Relaxed structures: I4/mcm AgAuF4(110) on F-43m GaAs(110)

1 cell of AgAuF4(110) on 2 of GaAs(110), with [1-1-1] along [1-1-2]; the film is strained by +4.6% and +0.5% in the plane and −2.6% along its normal. The learned potential PET-MAD placed the film on the substrate, for up to three pairs of terminations. DFT then relaxed up to 6 Å on each side of the interface, with the rest of the substrate held and the rest of the film rigid, and the same atoms of each slab alone.

The interface (12 Ag, 24 As, 12 Au, 48 F and 24 Ga atoms), relaxed in r2SCAN+rVV10:
120
Lattice="3.9949 5.6497 0 -3.9949 5.6497 0 0 0 60.48" pbc="T T F"
As -0.008 1.229 6.832
As -0.008 6.878 6.832
Ga -2.005 8.071 7.502
Ga 1.99 8.071 7.502
Ga -0.001 0.015 8.986
Ga -0.001 5.665 8.986
As -2 4.246 9.086
As 1.995 4.246 9.086
As -0.001 1.387 11.052
As -0.001 7.037 11.052
Ga -1.998 8.46 11.083
Ga 1.997 8.46 11.083
Ga 0 0 13.065
As -1.998 4.237 13.065
As 1.997 4.237 13.065
Ga 0 5.65 13.065
As 0 1.412 15.063
Ga -1.997 2.825 15.063
Ga 1.997 2.825 15.063
As 0 7.062 15.063
Ga 0 0 17.06
As -1.998 4.237 17.06
As 1.997 4.237 17.06
Ga 0 5.65 17.06
As 0 1.412 19.057
Ga -1.997 2.825 19.057
Ga 1.997 2.825 19.057
As 0 7.062 19.057
Ga 0 0 21.055
As -1.998 4.237 21.055
As 1.997 4.237 21.055
Ga 0 5.65 21.055
As 0 1.412 23.052
Ga -1.997 2.825 23.052
Ga 1.997 2.825 23.052
As 0 7.062 23.052
Ga 0.004 0.006 25.039
As 2.001 4.247 25.024
As -2.003 4.221 25.076
Ga -0.007 5.653 25.067
As -0.006 1.491 27.016
Ga -1.963 8.498 27.025
As -0.004 7.039 27.098
Ga 1.95 8.529 27.155
Ga 0.122 10.989 28.593
Ga -0.089 5.385 28.925
As 2.048 4.205 29.04
As -2.044 4.011 29.344
Ag -1.843 8.048 30.715
F -0.033 6.323 30.762
F 0.115 3.582 31.377
Au 0.087 5.192 32.448
F 2.698 6.596 32.447
F -2.512 6.667 32.409
Au 0.111 10.917 32.522
F -2.48 3.933 32.612
F -1.234 9.516 32.642
F 0.056 6.789 33.602
F 0.186 4.003 33.982
Ag 2.117 8.087 34.361
Ag -1.865 8.113 34.503
F 0.09 1.072 35.016
F 0.195 9.553 35.055
F -1.149 3.822 36.379
F 1.61 4.037 36.375
Au 0.121 5.324 36.382
F -1.357 6.622 36.375
F 1.392 6.824 36.372
Au 0.133 10.973 36.386
F 0.029 1.084 37.746
F 0.212 9.566 37.747
Ag 2.118 8.149 38.344
Ag -1.873 8.15 38.278
F 0.215 3.919 38.892
F 0.033 6.732 38.894
F -2.385 4.037 40.248
F 2.638 6.622 40.248
F -2.603 6.824 40.245
Au 0.133 5.324 40.26
F -1.149 9.471 40.252
Au 0.121 10.974 40.256
F 0.212 3.917 41.621
F 0.029 6.733 41.62
Ag -1.877 8.149 42.218
Ag 2.122 8.15 42.151
F 0.033 1.082 42.767
F 0.215 9.568 42.766
F -1.149 3.822 44.126
F 1.61 4.037 44.122
Au 0.121 5.324 44.129
F -1.357 6.622 44.122
F 1.392 6.824 44.119
Au 0.133 10.973 44.133
F 0.029 1.084 45.494
F 0.212 9.566 45.494
Ag -1.873 8.15 46.025
Ag 2.118 8.149 46.092
F 0.215 3.919 46.64
F 0.033 6.732 46.641
F -2.385 4.037 47.996
Au 0.133 5.324 48.007
F 2.638 6.622 47.996
F -2.603 6.824 47.993
F -1.149 9.471 48
Au 0.121 10.974 48.003
F 0.199 3.903 49.344
F 0.068 6.742 49.346
Ag 2.126 8.152 49.867
Ag -1.866 8.139 50.059
F -0.04 1.036 50.714
F 0.308 9.619 50.72
F -1.161 3.866 51.848
Au 0.13 5.308 51.831
F -1.32 6.596 51.846
F 1.424 6.749 51.818
F 1.581 4.021 51.853
Au 0.117 10.978 52.111
F -0.155 1.03 53.497
F 0.371 9.632 53.508
Ag 2.087 8.135 53.584

The strained slab of I4/mcm AgAuF4(110) alone (12 Ag, 12 Au and 48 F atoms), relaxed in r2SCAN+rVV10:
72
Lattice="3.9949 5.6497 0 -3.9949 5.6497 0 0 0 35.84" pbc="T T F"
F 0.388 3.996 6.648
F -0.156 6.702 6.65
Ag -1.892 8.164 6.562
Au 0.126 5.35 8.036
F -2.424 4.033 8.298
F 2.694 6.639 8.302
F -2.568 6.783 8.324
F -1.158 9.539 8.305
Au 0.135 10.985 8.314
F 0.306 3.984 9.421
F -0.034 6.716 9.422
Ag 2.133 8.165 10.092
Ag -1.863 8.176 10.248
F 0.075 1.117 10.778
F 0.205 9.576 10.778
F -1.145 3.845 12.108
F 1.614 4.06 12.104
Au 0.124 5.347 12.111
F -1.353 6.646 12.104
F 1.396 6.847 12.101
Au 0.137 10.996 12.115
F 0.032 1.107 13.475
F 0.215 9.589 13.476
Ag -1.87 8.173 14.007
Ag 2.122 8.172 14.073
F 0.218 3.942 14.621
F 0.037 6.755 14.623
F -2.381 4.06 15.977
Au 0.137 5.347 15.989
F 2.642 6.646 15.977
F -2.599 6.847 15.974
F -1.145 9.494 15.981
Au 0.124 10.997 15.985
F 0.215 3.94 17.349
F 0.032 6.757 17.349
Ag -1.873 8.173 17.947
Ag 2.125 8.173 17.88
F 0.037 1.105 18.496
F 0.218 9.591 18.495
F 1.396 6.847 19.848
F -1.145 3.845 19.855
F 1.614 4.06 19.851
Au 0.124 5.347 19.858
F -1.353 6.646 19.851
Au 0.137 10.996 19.862
F 0.032 1.107 21.223
F 0.215 9.589 21.223
Ag -1.87 8.173 21.754
Ag 2.122 8.172 21.821
F 0.218 3.942 22.369
F 0.037 6.755 22.37
F -2.381 4.06 23.724
Au 0.137 5.347 23.736
F 2.642 6.646 23.725
F -2.599 6.847 23.721
F -1.145 9.494 23.729
Au 0.124 10.997 23.732
F 0.203 3.926 25.073
F 0.072 6.765 25.075
Ag 2.129 8.175 25.596
Ag -1.862 8.162 25.788
F -0.036 1.059 26.443
F 0.312 9.642 26.449
F 1.427 6.772 27.547
F -1.158 3.889 27.577
F 1.584 4.044 27.582
Au 0.133 5.331 27.56
F -1.316 6.62 27.575
Au 0.121 11.001 27.84
F -0.152 1.053 29.226
F 0.374 9.655 29.237
Ag 2.091 8.158 29.313
